Relaxed structures from a DFT study of Mo substituting for Si at the (103)[010] symmetric tilt grain boundary in C11b MoSi2

They can include metastable forms and reference structures, such as a clean host or a free molecule. Learned potentials proposed many of the starting structures, and made any amorphous part.

A periodic cell (Mo61Si119), relaxed in r2SCAN with the first 15 atoms held:
180
Lattice="8.0044 6.1925 0 -8.0044 6.1925 0 0 0 24.2458" pbc="T T T"
Si -2.401 2.335 0
Si 0.8 2.334 0
Mo -4.002 4.344 0
Mo -0.8 4.344 0
Mo 2.401 4.343 0
Mo 5.603 4.344 0
Si -5.603 6.363 0
Si -2.401 6.364 0
Si 0.8 6.364 0
Si 4.002 6.364 0
Si 7.204 6.364 0
Si -4.002 8.527 0
Si -0.8 8.527 0
Si 2.401 8.527 0
Mo 0.8 10.536 0
Mo -0.804 1.863 2.019
Mo 2.398 1.863 2.018
Si -2.402 3.918 2.017
Si 0.798 3.918 2.017
Si 4 3.918 2.016
Si -7.205 5.998 2.015
Si -4.003 5.998 2.015
Si -0.802 5.997 2.015
Si 2.4 5.998 2.015
Si 5.602 5.998 2.015
Mo -2.405 8.055 2.016
Mo 0.797 8.055 2.016
Mo 3.999 8.055 2.018
Si -0.802 10.111 2.016
Si 2.401 10.11 2.017
Si 0.8 1.439 4.024
Si -4.001 3.523 4.048
Si -0.801 3.524 4.049
Si 2.4 3.524 4.046
Mo -5.603 5.581 4.032
Mo -2.401 5.581 4.032
Mo 0.798 5.582 4.032
Mo 4 5.582 4.032
Mo 7.203 5.582 4.032
Si -4.004 7.631 4.022
Si -0.802 7.63 4.021
Si 2.401 7.631 4.023
Si 5.603 7.631 4.024
Si -2.403 9.717 4.045
Si 0.802 9.717 4.045
Mo 3.998 3.099 6.045
Si -4 5.153 6.037
Si -0.801 5.155 6.04
Si 2.396 5.156 6.033
Si 5.602 5.153 6.033
Mo -0.799 9.29 6.044
Mo 2.405 9.291 6.048
Si 0.803 11.347 6.033
Si -0.8 1.045 6.069
Mo -2.399 3.099 6.055
Mo 0.801 3.1 6.053
Si -5.603 7.237 6.068
Si -2.401 7.235 6.065
Si 0.799 7.237 6.066
Si 4.004 7.237 6.069
Si -2.407 8.86 8.045
Si 0.805 8.871 8.049
Si -0.796 2.67 8.063
Si 2.402 2.671 8.058
Si -5.593 4.764 8.079
Si -2.398 4.757 8.084
Si 0.804 4.76 8.084
Si 3.983 4.771 8.06
Mo -7.201 6.809 8.073
Mo -3.998 6.805 8.07
Mo -0.801 6.821 8.081
Mo 2.394 6.812 8.073
Mo 5.604 6.808 8.077
Si 4.004 8.867 8.061
Si -0.796 10.944 8.056
Mo 5.575 4.337 10.014
Si -2.395 2.292 10.097
Si 0.81 2.286 10.1
Mo -3.999 4.334 10.091
Mo -0.791 4.344 10.082
Mo 2.416 4.34 10.095
Si -5.597 6.386 10.098
Si -2.402 6.381 10.098
Si 0.804 6.388 10.103
Si 3.987 6.402 10.087
Si 7.223 6.382 10.107
Si -4.01 8.462 10.084
Si -0.779 8.471 10.107
Si 2.4 8.479 10.095
Mo 0.818 10.528 10.054
Mo -0.784 1.908 12.123
Si 4.048 3.849 12.122
Si -2.396 3.886 12.123
Si 0.815 3.878 12.123
Si -7.235 6.02 12.123
Si -4.017 6.003 12.123
Si -0.793 6 12.123
Si 2.411 6.02 12.123
Si 5.617 6.145 12.122
Mo -5.593 8.044 12.123
Mo -2.392 7.994 12.123
Mo 0.796 8.05 12.123
Mo 4.002 8.053 12.123
Si 2.362 10.073 12.123
Mo -0.996 10.271 12.124
Si -2.394 2.292 14.149
Si 0.811 2.286 14.146
Mo 2.419 4.34 14.15
Si -5.595 6.386 14.148
Si -2.399 6.381 14.148
Si 0.807 6.388 14.143
Si 7.225 6.382 14.139
Si -0.777 8.47 14.139
Mo -3.997 4.333 14.156
Mo -0.788 4.344 14.164
Mo 5.577 4.337 14.233
Si 3.989 6.402 14.159
Si -4.009 8.461 14.162
Si 2.401 8.479 14.15
Mo 0.821 10.528 14.191
Si -0.794 2.67 16.183
Si 2.405 2.671 16.187
Si -5.59 4.764 16.167
Si -2.396 4.757 16.162
Si 0.806 4.759 16.162
Si 3.986 4.77 16.186
Mo -7.198 6.809 16.173
Mo -3.995 6.804 16.175
Mo -0.798 6.821 16.164
Mo 2.397 6.812 16.173
Mo 5.607 6.807 16.168
Si -2.404 8.86 16.201
Si 0.808 8.871 16.197
Si 4.007 8.867 16.185
Si -0.794 10.943 16.19
Si -0.797 1.045 18.177
Mo -2.396 3.098 18.191
Mo 0.804 3.1 18.192
Mo 4.001 3.099 18.201
Si -3.996 5.153 18.209
Si -0.797 5.154 18.205
Si 2.399 5.156 18.213
Si 5.606 5.153 18.213
Si -5.6 7.237 18.178
Si -2.398 7.235 18.181
Si 0.802 7.237 18.18
Si 4.007 7.237 18.176
Mo -0.796 9.289 18.202
Mo 2.408 9.291 18.197
Si 0.807 11.346 18.212
Si 0.804 1.439 20.222
Si -3.998 3.523 20.198
Si -0.797 3.524 20.197
Si 2.403 3.523 20.2
Mo -5.599 5.581 20.214
Mo -2.397 5.581 20.213
Mo 0.802 5.581 20.214
Mo 4.004 5.582 20.214
Mo 7.208 5.582 20.213
Si -4 7.631 20.224
Si -0.798 7.63 20.225
Si 2.405 7.631 20.223
Si 5.606 7.631 20.221
Si -2.4 9.717 20.201
Si 0.805 9.716 20.201
Mo -0.796 1.862 22.227
Mo 2.405 1.863 22.228
Si -2.398 3.917 22.229
Si 0.802 3.917 22.229
Si 4.004 3.918 22.23
Si -7.201 5.998 22.231
Si -4 5.998 22.231
Si -0.798 5.997 22.231
Si 2.403 5.998 22.231
Si 5.605 5.998 22.231
Mo -2.397 8.055 22.23
Mo 0.805 8.055 22.229
Mo 4.007 8.055 22.228
Si -0.798 10.111 22.23
Si 2.405 10.11 22.229

A periodic cell (Mo61Si119), relaxed in r2SCAN with the first 15 atoms held:
180
Lattice="8.0044 6.1925 0 -8.0044 6.1925 0 0 0 24.2458" pbc="T T T"
Si -2.401 2.335 0
Si 0.8 2.334 0
Mo -4.002 4.344 0
Mo -0.8 4.344 0
Mo 2.401 4.343 0
Mo 5.603 4.344 0
Si -5.603 6.363 0
Si -2.401 6.364 0
Si 0.8 6.364 0
Si 4.002 6.364 0
Si 7.204 6.364 0
Si -4.002 8.527 0
Si -0.8 8.527 0
Si 2.401 8.527 0
Mo 0.8 10.536 0
Mo -0.767 1.855 2.015
Si -2.384 3.911 2.016
Si 0.819 3.91 2.017
Si 4.02 3.911 2.018
Si -7.186 5.99 2.015
Si -3.984 5.991 2.015
Si -0.782 5.99 2.015
Si 2.42 5.99 2.015
Si 5.621 5.99 2.016
Mo -5.569 8.047 2.015
Mo -2.368 8.047 2.018
Mo 0.833 8.047 2.015
Mo 4.035 8.047 2.015
Si -0.784 10.103 2.018
Si 2.417 10.103 2.017
Si 0.82 1.425 4.022
Si -3.985 3.511 4.042
Si -0.779 3.511 4.043
Si 2.424 3.511 4.046
Mo -5.586 5.569 4.028
Mo -2.382 5.567 4.03
Mo 0.821 5.568 4.029
Mo 4.022 5.569 4.031
Si -3.984 7.619 4.024
Si -0.781 7.619 4.024
Si 2.418 7.617 4.022
Si 5.622 7.618 4.023
Si 0.816 9.703 4.046
Mo -0.782 11.762 4.03
Si -2.382 9.704 4.05
Mo 0.824 3.081 6.042
Si -3.993 5.138 6.029
Si -0.773 5.138 6.03
Si 2.424 5.136 6.037
Si 5.623 5.135 6.042
Mo 2.413 9.273 6.04
Si 0.815 11.329 6.036
Si -0.777 1.023 6.067
Mo -2.383 3.086 6.052
Si -5.585 7.222 6.07
Si -2.382 7.219 6.064
Si 0.82 7.22 6.072
Si 4.018 7.215 6.066
Mo -3.984 9.275 6.054
Mo -0.783 9.275 6.053
Si -0.775 2.637 8.043
Si -2.383 4.748 8.032
Si 4.013 8.825 8.037
Si 2.43 2.652 8.067
Si -5.606 4.725 8.061
Si 0.835 4.728 8.064
Si 4.021 4.739 8.091
Mo -7.18 6.784 8.075
Mo -3.99 6.795 8.057
Mo -0.776 6.793 8.061
Mo 2.413 6.78 8.075
Mo 5.622 6.781 8.067
Si -2.381 8.838 8.078
Si 0.806 8.843 8.066
Si -0.782 10.932 8.091
Mo -4.037 4.227 10.009
Mo -0.728 4.247 10.021
Si -2.389 2.23 10.091
Si 0.86 2.234 10.107
Mo 2.419 4.326 10.114
Si -5.533 6.395 10.107
Si 0.765 6.391 10.106
Si 4.011 6.384 10.099
Si 7.229 6.387 10.099
Si -3.926 8.442 10.133
Si -0.85 8.431 10.133
Si 2.365 8.416 10.106
Mo -2.365 10.548 10.095
Mo 0.848 10.524 10.111
Mo -2.418 6.1 10.306
Mo -0.807 1.888 12.113
Mo 2.391 1.873 12.147
Si 0.798 3.877 12.122
Si 3.994 3.893 12.138
Si -2.401 3.993 12.11
Si -7.199 6.044 12.129
Si 2.397 6.039 12.13
Si 5.604 6.045 12.123
Mo 0.809 8.061 12.143
Mo 4.008 8.078 12.112
Si -0.793 10.085 12.133
Si 2.403 10.064 12.119
Si -3.987 6.072 12.237
Si -0.821 6.06 12.223
Mo -2.404 8.114 12.207
Si -2.414 2.315 14.137
Si 3.99 6.423 14.147
Si 7.184 6.422 14.146
Si 0.783 2.313 14.153
Mo -4.031 4.367 14.155
Mo -0.816 4.365 14.167
Mo 2.38 4.362 14.168
Mo 5.572 4.374 14.165
Si -5.641 6.428 14.179
Si -2.413 6.439 14.221
Si 0.806 6.426 14.178
Si -4.026 8.509 14.177
Si -0.809 8.51 14.176
Si 2.388 8.505 14.15
Mo 0.767 10.555 14.162
Mo 0.779 0.64 16.176
Si -0.818 2.697 16.19
Si 2.381 2.699 16.196
Si -5.623 4.779 16.169
Si -2.417 4.782 16.175
Si 0.786 4.779 16.171
Si 3.985 4.786 16.167
Mo -4.025 6.831 16.192
Mo -0.813 6.834 16.193
Mo 2.388 6.836 16.177
Mo 5.586 6.841 16.174
Si -2.42 8.896 16.198
Si 0.786 8.892 16.195
Si 3.986 8.889 16.189
Si -0.819 10.978 16.166
Si -0.821 1.065 18.183
Mo -2.42 3.12 18.195
Mo 0.783 3.118 18.199
Mo 3.984 3.119 18.2
Si -4.022 5.173 18.215
Si -0.818 5.174 18.216
Si 2.384 5.173 18.212
Si 5.584 5.175 18.209
Si -5.626 7.257 18.188
Si -2.42 7.256 18.189
Si 0.786 7.258 18.188
Si 3.986 7.257 18.183
Mo -0.818 9.312 18.199
Mo 2.384 9.311 18.197
Si 0.78 11.365 18.211
Si 0.781 1.453 20.225
Si -4.021 3.538 20.201
Si -0.82 3.538 20.202
Si 2.381 3.538 20.202
Mo -5.623 5.595 20.217
Mo -2.42 5.595 20.218
Mo 0.783 5.595 20.217
Mo 3.984 5.596 20.216
Mo 7.185 5.596 20.215
Si -4.021 7.645 20.226
Si -0.819 7.645 20.226
Si 2.384 7.645 20.225
Si 5.584 7.646 20.225
Si -2.421 9.731 20.201
Si 0.782 9.731 20.201
Mo -0.835 1.87 22.229
Mo 2.367 1.87 22.229
Si -2.418 3.925 22.231
Si 0.784 3.925 22.231
Si 3.985 3.925 22.231
Si -7.222 6.005 22.233
Si -4.021 6.006 22.234
Si -0.818 6.006 22.233
Si 2.384 6.005 22.233
Si 5.585 6.005 22.232
Mo -2.435 8.062 22.229
Mo 0.767 8.062 22.229
Mo 3.969 8.063 22.229
Si -0.818 10.118 22.23
Si 2.384 10.118 22.231

A periodic cell (Mo61Si119), relaxed in r2SCAN with the first 15 atoms held:
180
Lattice="8.0044 6.1925 0 -8.0044 6.1925 0 0 0 24.2458" pbc="T T T"
Si -2.401 2.335 0
Si 0.8 2.334 0
Mo -4.002 4.344 0
Mo -0.8 4.344 0
Mo 2.401 4.343 0
Mo 5.603 4.344 0
Si -5.603 6.363 0
Si -2.401 6.364 0
Si 0.8 6.364 0
Si 4.002 6.364 0
Si 7.204 6.364 0
Si -4.002 8.527 0
Si -0.8 8.527 0
Si 2.401 8.527 0
Mo 0.8 10.536 0
Mo -0.786 1.863 2.017
Si -2.394 3.918 2.017
Si 0.808 3.918 2.016
Si 4.009 3.918 2.015
Si -7.195 5.998 2.014
Si -3.994 5.998 2.014
Si -0.792 5.998 2.014
Si 2.409 5.998 2.014
Si 5.612 5.998 2.014
Mo -5.589 8.055 2.015
Mo -2.386 8.056 2.017
Mo 0.815 8.055 2.015
Mo 4.017 8.056 2.017
Si -0.793 10.111 2.016
Si 2.409 10.11 2.016
Si 0.809 1.439 4.022
Si -3.993 3.524 4.047
Si -0.792 3.524 4.047
Si 2.41 3.523 4.045
Mo -5.594 5.582 4.031
Mo -2.392 5.583 4.031
Mo 0.808 5.582 4.031
Mo 4.01 5.582 4.029
Mo 7.214 5.582 4.029
Si -3.994 7.631 4.021
Si -0.792 7.631 4.021
Si 2.409 7.632 4.022
Si 5.611 7.632 4.022
Si -2.392 9.719 4.043
Si 0.81 9.716 4.045
Mo 0.808 3.098 6.048
Si -3.993 5.155 6.038
Si -0.793 5.155 6.038
Si 2.409 5.154 6.033
Si 5.612 5.154 6.033
Mo -3.995 9.291 6.045
Mo -0.79 9.291 6.046
Mo 2.412 9.291 6.049
Si 0.811 11.347 6.033
Si -0.791 1.047 6.061
Mo -2.392 3.103 6.052
Si -5.594 7.237 6.063
Si -2.393 7.235 6.066
Si 0.809 7.237 6.063
Si 4.011 7.24 6.061
Si -2.394 8.855 8.042
Si -0.796 2.68 8.06
Si 2.408 2.674 8.053
Si -5.587 4.76 8.079
Si -2.393 4.762 8.085
Si 0.801 4.76 8.078
Si 4.002 4.756 8.064
Mo -7.198 6.811 8.073
Mo -3.995 6.81 8.073
Mo -0.791 6.81 8.073
Mo 2.412 6.812 8.073
Mo 5.612 6.814 8.053
Si 0.81 8.866 8.054
Si 4.013 8.872 8.06
Si -0.785 10.95 8.064
Si -2.394 2.277 10.107
Si 0.809 2.292 10.093
Mo -3.987 4.345 10.093
Mo -0.791 4.346 10.094
Mo 2.401 4.33 10.059
Si -5.601 6.393 10.105
Si -2.395 6.398 10.101
Si 0.812 6.393 10.105
Si 3.994 6.415 10.059
Si 7.225 6.415 10.061
Si -4.001 8.468 10.099
Si -0.79 8.468 10.099
Si 2.407 8.485 10.093
Mo -2.392 10.525 10.061
Mo 0.821 10.523 10.063
Mo -0.797 1.897 12.123
Mo 2.405 1.875 12.122
Si -2.401 3.898 12.123
Si 0.795 3.876 12.123
Si 3.901 3.886 12.124
Mo 5.604 5.791 12.123
Si -7.291 6.016 12.124
Si -4.001 6.032 12.122
Si -0.801 6.032 12.123
Si 2.488 6.016 12.121
Mo -2.401 8.044 12.123
Mo 0.798 8.067 12.124
Mo 3.999 8.089 12.123
Si -0.699 10.078 12.121
Si 2.408 10.068 12.123
Si -2.408 2.277 14.139
Si -5.614 6.393 14.141
Si -2.407 6.398 14.144
Si 0.799 6.393 14.141
Si -4.012 8.468 14.147
Si -0.801 8.468 14.147
Si 0.796 2.292 14.153
Mo -4.01 4.346 14.152
Mo -0.815 4.345 14.153
Mo 2.382 4.33 14.182
Mo 5.595 4.332 14.184
Si 3.982 6.415 14.184
Si 7.213 6.415 14.187
Si 2.394 8.484 14.153
Mo 0.802 10.523 14.187
Mo 0.79 0.619 16.173
Si -0.811 2.68 16.185
Si 2.392 2.674 16.192
Si -5.603 4.76 16.168
Si -2.409 4.762 16.16
Si 0.785 4.76 16.167
Si 3.987 4.757 16.181
Mo -4.01 6.81 16.173
Mo -0.807 6.81 16.173
Mo 2.396 6.811 16.172
Mo 5.595 6.814 16.193
Si -2.409 8.855 16.204
Si 0.795 8.866 16.193
Si 3.998 8.872 16.185
Si -0.8 10.948 16.181
Si -0.809 1.047 18.185
Mo -2.41 3.103 18.194
Mo 0.791 3.098 18.197
Mo 3.992 3.098 18.2
Si -4.01 5.155 18.208
Si -0.81 5.155 18.208
Si 2.392 5.154 18.213
Si 5.595 5.155 18.213
Si -5.61 7.237 18.183
Si -2.41 7.235 18.18
Si 0.792 7.237 18.182
Si 3.994 7.24 18.185
Mo -0.807 9.291 18.201
Mo 2.395 9.291 18.197
Si 0.793 11.347 18.213
Si 0.792 1.439 20.224
Si -4.01 3.524 20.199
Si -0.81 3.524 20.199
Si 2.392 3.523 20.201
Mo -5.611 5.582 20.215
Mo -2.41 5.583 20.215
Mo 0.791 5.582 20.215
Mo 3.993 5.582 20.217
Mo 7.196 5.582 20.217
Si -4.011 7.632 20.225
Si -0.809 7.632 20.225
Si 2.393 7.632 20.224
Si 5.595 7.632 20.224
Si -2.41 9.719 20.203
Si 0.792 9.716 20.201
Mo -0.816 1.863 22.229
Mo 2.386 1.863 22.23
Si -2.409 3.919 22.229
Si 0.793 3.918 22.23
Si 3.994 3.918 22.23
Si -7.212 5.998 22.232
Si -4.01 5.998 22.232
Si -0.809 5.998 22.231
Si 2.393 5.998 22.232
Si 5.595 5.998 22.232
Mo -2.417 8.055 22.229
Mo 0.786 8.055 22.23
Mo 3.987 8.055 22.229
Si -0.807 10.111 22.23
Si 2.394 10.111 22.23

A periodic cell (Mo61Si119), relaxed in r2SCAN with the first 15 atoms held:
180
Lattice="8.0044 6.1925 0 -8.0044 6.1925 0 0 0 24.2458" pbc="T T T"
Si -2.401 2.335 0
Si 0.8 2.334 0
Mo -4.002 4.344 0
Mo -0.8 4.344 0
Mo 2.401 4.343 0
Mo 5.603 4.344 0
Si -5.603 6.363 0
Si -2.401 6.364 0
Si 0.8 6.364 0
Si 4.002 6.364 0
Si 7.204 6.364 0
Si -4.002 8.527 0
Si -0.8 8.527 0
Si 2.401 8.527 0
Mo 0.8 10.536 0
Mo -0.803 1.861 2.022
Mo 2.4 1.861 2.021
Si -2.403 3.916 2.015
Si 0.799 3.916 2.016
Si 4.001 3.917 2.015
Si -7.204 5.997 2.015
Si -4.003 5.998 2.013
Si -0.802 5.997 2.015
Si 2.401 5.997 2.016
Si 5.602 5.997 2.016
Mo -2.403 8.053 2.021
Mo 0.799 8.053 2.022
Mo 4 8.053 2.023
Si -0.801 10.109 2.016
Si 2.401 10.109 2.015
Si 0.798 1.435 4.021
Si -4.003 3.52 4.048
Si -0.806 3.521 4.043
Si 2.403 3.522 4.045
Mo -5.603 5.577 4.036
Mo -2.402 5.577 4.036
Mo 0.799 5.576 4.038
Mo 4.002 5.579 4.043
Mo 7.204 5.576 4.038
Si -4.003 7.629 4.021
Si -0.8 7.628 4.021
Si 2.401 7.628 4.026
Si 5.602 7.628 4.026
Si -2.403 9.715 4.045
Si 0.805 9.714 4.043
Si -4.003 5.141 6.036
Si -0.803 5.149 6.037
Si 2.397 5.153 6.04
Si 5.605 5.153 6.04
Si 0.802 11.342 6.037
Si -0.803 1.039 6.069
Mo -2.401 3.09 6.06
Mo 0.797 3.096 6.055
Mo 4.001 3.096 6.051
Si -5.602 7.227 6.058
Si -2.403 7.227 6.057
Si 0.803 7.232 6.069
Si 4.002 7.232 6.073
Mo -0.798 9.288 6.054
Mo 2.4 9.282 6.06
Si 2.33 2.673 8.013
Si -2.329 8.867 8.01
Mo 0.79 0.611 8.075
Si -0.807 2.673 8.065
Si -5.607 4.75 8.087
Si 4.001 4.737 8.097
Si -2.398 4.75 8.087
Si 0.788 4.766 8.082
Mo -4.002 6.811 8.092
Mo -0.79 6.803 8.075
Mo 2.4 6.797 8.095
Mo 5.603 6.797 8.095
Si 0.806 8.865 8.064
Si 4.002 8.86 8.066
Si -0.788 10.959 8.081
Mo -3.996 8.637 9.99
Si -2.401 2.284 10.11
Si 0.816 2.266 10.112
Mo -4.002 4.32 10.1
Mo -0.793 4.337 10.091
Mo 2.362 4.391 10.123
Mo 5.645 4.393 10.125
Si -5.596 6.387 10.116
Si -2.409 6.385 10.116
Si 0.771 6.423 10.109
Si 4.002 6.439 10.106
Si 7.234 6.424 10.109
Si -0.816 8.458 10.112
Si 2.401 8.476 10.11
Mo 0.794 10.529 10.091
Mo -0.795 1.865 12.131
Si -2.401 3.873 12.132
Si 0.763 3.877 12.143
Si -7.199 6.022 12.134
Si -4.003 6.016 12.123
Si -0.806 6.021 12.134
Si 2.392 6.047 12.134
Si 5.612 6.047 12.135
Mo -5.607 8.036 12.136
Mo -2.398 8.036 12.137
Mo 0.793 8.058 12.132
Mo 4.002 8.058 12.13
Si -0.763 10.07 12.144
Si 2.399 10.065 12.132
Si 4.001 3.864 12.186
Mo 2.406 4.334 14.149
Mo 5.596 4.334 14.15
Si -2.402 2.287 14.156
Si 0.797 2.283 14.159
Mo -4.004 4.335 14.162
Mo -0.801 4.337 14.158
Si -5.599 6.386 14.156
Si -2.407 6.386 14.157
Si 0.8 6.393 14.153
Si 4.001 6.401 14.154
Si 7.202 6.393 14.154
Si -4.003 8.473 14.184
Si -0.799 8.475 14.16
Si 2.399 8.479 14.156
Mo 0.797 10.529 14.158
Si -0.802 2.674 16.189
Si 2.399 2.675 16.192
Si -5.602 4.759 16.168
Si -2.404 4.759 16.168
Si 0.796 4.76 16.166
Si 4.001 4.757 16.163
Mo -7.204 6.811 16.168
Mo -4.003 6.808 16.175
Mo -0.803 6.81 16.168
Mo 2.4 6.806 16.165
Mo 5.603 6.806 16.165
Si -2.401 8.868 16.193
Si 0.801 8.866 16.189
Si 4.001 8.866 16.188
Si -0.798 10.952 16.166
Si -0.801 1.045 18.178
Mo -2.402 3.098 18.191
Mo 0.8 3.1 18.191
Mo 4.002 3.1 18.19
Si -4.003 5.154 18.21
Si -0.801 5.154 18.209
Si 2.401 5.155 18.207
Si 5.602 5.155 18.207
Si -5.604 7.238 18.18
Si -2.402 7.238 18.18
Si 0.799 7.238 18.178
Si 4.002 7.238 18.177
Mo -0.801 9.292 18.191
Mo 2.4 9.291 18.191
Si 0.8 11.347 18.209
Si 0.8 1.44 20.222
Si -4.003 3.525 20.197
Si -0.801 3.525 20.198
Si 2.4 3.526 20.197
Mo -5.604 5.583 20.212
Mo -2.402 5.583 20.211
Mo 0.8 5.583 20.211
Mo 4.002 5.583 20.21
Mo 7.204 5.583 20.211
Si -4.003 7.632 20.222
Si -0.801 7.633 20.221
Si 2.401 7.632 20.221
Si 5.603 7.632 20.221
Si -2.402 9.718 20.197
Si 0.8 9.718 20.198
Mo -0.8 1.863 22.226
Mo 2.402 1.863 22.226
Si -2.401 3.918 22.228
Si 0.801 3.918 22.228
Si 4.002 3.919 22.228
Si -7.204 5.999 22.229
Si -4.002 5.999 22.229
Si -0.8 5.999 22.229
Si 2.401 5.999 22.229
Si 5.603 5.999 22.229
Mo -2.401 8.056 22.227
Mo 0.8 8.056 22.226
Mo 4.003 8.056 22.226
Si -0.8 10.111 22.227
Si 2.401 10.111 22.228

A slab (Mo61Si119), relaxed in r2SCAN with the first 15 atoms held:
180
Lattice="8.0044 6.1925 0 -8.0044 6.1925 0 0 0 35.27" pbc="T T F"
Si -2.403 2.334 18.648
Si 0.799 2.334 18.648
Mo -4.004 4.343 18.646
Mo -0.802 4.343 18.646
Mo 2.4 4.343 18.646
Mo 5.601 4.343 18.646
Si -5.604 6.364 18.648
Si -2.403 6.364 18.648
Si 0.799 6.364 18.648
Si 4 6.364 18.648
Si 7.202 6.364 18.648
Si -4.004 8.526 18.648
Si -0.802 8.526 18.648
Si 2.4 8.526 18.648
Mo 0.799 10.535 18.646
Si -6.95 6.113 6.328
Si 5.351 6.112 6.327
Si 4.213 3.834 6.433
Si 2.193 10.025 6.432
Si -2.346 3.833 6.458
Si 0.746 3.835 6.456
Si -0.799 5.994 6.52
Mo -0.798 10.649 6.511
Mo -0.799 1.732 6.581
Si -3.918 6.147 6.594
Si 2.319 6.146 6.593
Mo -5.534 8.068 6.605
Mo -2.285 8.077 6.643
Mo 0.687 8.077 6.643
Mo 3.934 8.067 6.605
Si -2.402 2.253 8.471
Si 0.803 2.254 8.471
Mo -0.799 4.331 8.524
Mo -4.021 4.376 8.478
Mo 2.421 4.376 8.479
Si -5.598 6.427 8.527
Si -2.365 6.414 8.55
Si 0.766 6.414 8.55
Si 3.998 6.426 8.527
Si 7.205 6.388 8.503
Si -3.99 8.481 8.537
Si 2.391 8.481 8.537
Mo 5.603 4.343 8.593
Si -0.799 8.494 8.564
Mo 0.803 10.535 8.594
Si -0.8 2.678 10.545
Si -5.582 4.78 10.548
Si -2.406 4.759 10.527
Si 0.807 4.759 10.528
Si 3.983 4.78 10.548
Mo 0.807 0.632 10.568
Si 2.401 2.685 10.551
Mo -3.993 6.82 10.582
Mo -0.799 6.823 10.591
Mo 2.394 6.821 10.582
Mo 5.598 6.824 10.568
Si -2.402 8.885 10.59
Si 0.803 8.884 10.59
Si 4.005 8.878 10.551
Si -0.799 10.968 10.576
Si -0.799 1.047 12.561
Mo -2.4 3.101 12.578
Mo 0.8 3.101 12.578
Mo 3.997 3.105 12.591
Si -3.997 5.162 12.595
Si -0.8 5.155 12.588
Si 2.397 5.162 12.595
Si 5.6 5.163 12.597
Si -5.602 7.243 12.566
Si -2.402 7.239 12.577
Si 0.803 7.239 12.577
Si 4.003 7.242 12.566
Mo -0.8 9.296 12.604
Mo 2.408 9.298 12.591
Si 0.805 11.355 12.597
Si 0.8 1.442 14.613
Si -3.999 3.526 14.589
Si -0.8 3.526 14.585
Si 2.399 3.526 14.589
Mo -5.601 5.584 14.611
Mo -2.4 5.582 14.612
Mo 0.8 5.582 14.613
Mo 4.002 5.584 14.611
Mo 7.205 5.586 14.611
Si -4.003 7.635 14.617
Si -0.8 7.634 14.62
Si 2.403 7.635 14.617
Si 5.604 7.634 14.613
Si -2.404 9.721 14.594
Si 0.804 9.721 14.593
Mo -0.799 1.863 16.627
Mo 2.402 1.863 16.628
Si -2.4 3.918 16.626
Si 0.8 3.918 16.626
Si 4.001 3.919 16.627
Si -7.203 5.998 16.627
Si -4.002 5.997 16.628
Si -0.8 5.996 16.628
Si 2.401 5.997 16.628
Si 5.603 5.998 16.627
Mo -2.4 8.055 16.63
Mo 0.803 8.055 16.63
Mo 4.005 8.056 16.628
Si -0.8 10.112 16.627
Si 2.403 10.112 16.627
Mo -0.806 1.862 20.661
Mo 2.396 1.863 20.661
Si -2.405 3.92 20.669
Si 0.797 3.92 20.669
Si 3.999 3.92 20.669
Si -7.207 5.997 20.669
Si -4.005 5.997 20.669
Si -0.804 5.997 20.669
Si 2.398 5.997 20.669
Si 5.6 5.997 20.669
Mo -2.407 8.055 20.662
Mo 0.795 8.055 20.662
Mo 3.997 8.055 20.662
Si -0.804 10.112 20.669
Si 2.398 10.112 20.669
Si 0.797 1.442 22.682
Si -4.006 3.525 22.705
Si -0.804 3.525 22.705
Si 2.398 3.525 22.705
Mo -5.607 5.585 22.683
Mo -2.405 5.585 22.683
Mo 0.797 5.585 22.683
Mo 3.999 5.585 22.683
Mo 7.2 5.585 22.683
Si -4.006 7.635 22.682
Si -0.804 7.635 22.682
Si 2.398 7.635 22.682
Si 5.599 7.635 22.682
Si -2.405 9.717 22.705
Si 0.797 9.717 22.705
Si -0.804 1.055 24.732
Mo -2.405 3.11 24.691
Mo 0.797 3.11 24.691
Mo 3.999 3.11 24.691
Si -4.006 5.169 24.706
Si -0.804 5.169 24.706
Si 2.398 5.169 24.706
Si 5.6 5.169 24.706
Si -5.607 7.247 24.732
Si -2.405 7.247 24.732
Si 0.797 7.247 24.732
Si 3.999 7.247 24.732
Mo -0.804 9.303 24.691
Mo 2.398 9.303 24.691
Si 0.797 11.361 24.706
Mo 0.796 0.642 26.742
Si -0.803 2.7 26.732
Si 2.398 2.7 26.732
Mo -4.007 6.835 26.742
Mo -0.805 6.835 26.742
Mo 2.397 6.835 26.742
Mo 5.599 6.835 26.742
Si -2.404 8.893 26.732
Si 0.797 8.893 26.732
Si 3.999 8.893 26.732
Si -2.404 4.75 26.759
Si -5.605 4.75 26.759
Si 0.798 4.75 26.758
Si 4 4.75 26.759
Si -0.803 10.943 26.759
Si -2.405 2.355 28.694
Si 0.797 2.355 28.694
Mo -4.002 4.314 28.659
Mo -0.8 4.314 28.659
Mo 2.402 4.314 28.659
Si -4.006 8.547 28.694
Si -0.804 8.547 28.694
Si 2.398 8.547 28.694
Mo -2.401 10.507 28.659
Mo 0.801 10.507 28.659
Si -5.606 6.347 28.776
Si -2.404 6.347 28.776
Si 0.798 6.346 28.776
Si 4 6.347 28.776
Si 7.201 6.346 28.776
